Relaxed crystal structures

TiSb (P63/mmc), relaxed in PBEsol:
{"group": "P6_3/mmc", "cell": {"a": 3.987, "c": 6.19}, "sites": [["Ti", "2a", 0, 0, 0], ["Sb", "2c", "1/3", "2/3", 0.25]]}

TiSb (P213), relaxed in r2SCAN:
{"group": "P2_13", "cell": {"a": 5.393}, "sites": [["Ti", "4a", 0.141, 0.141, 0.141], ["Sb", "4a", 0.8421, 0.8421, 0.8421]]}

CsTi2OSe2 (P4/mmm), relaxed in r2SCAN:
{"group": "P4/mmm", "cell": {"a": 4.096, "c": 8.026}, "sites": [["Cs", "1a", 0, 0, 0], ["Ti", "2e", 0, 0.5, 0.5], ["O", "1b", 0, 0, 0.5], ["Se", "2h", 0.5, 0.5, 0.2825]]}

ZrTi2S (P42/n), relaxed in r2SCAN:
{"group": "P4_2/n", "origin": 2, "cell": {"a": 10.109, "c": 5.139}, "sites": [["Ti", "8g", 0.1662, 0.6458, 0.7023], ["Zr", "8g", 0.1061, 0.2792, 0.5277], ["Ti", "8g", 0.0705, 0.536, 0.23], ["S", "8g", 0.032, 0.2912, 0.0395]]}

RbTi2OSe2 (P4/mmm), relaxed in r2SCAN:
{"group": "P4/mmm", "cell": {"a": 4.078, "c": 7.699}, "sites": [["Rb", "1a", 0, 0, 0], ["Ti", "2e", 0, 0.5, 0.5], ["O", "1b", 0, 0, 0.5], ["Se", "2h", 0.5, 0.5, 0.2717]]}
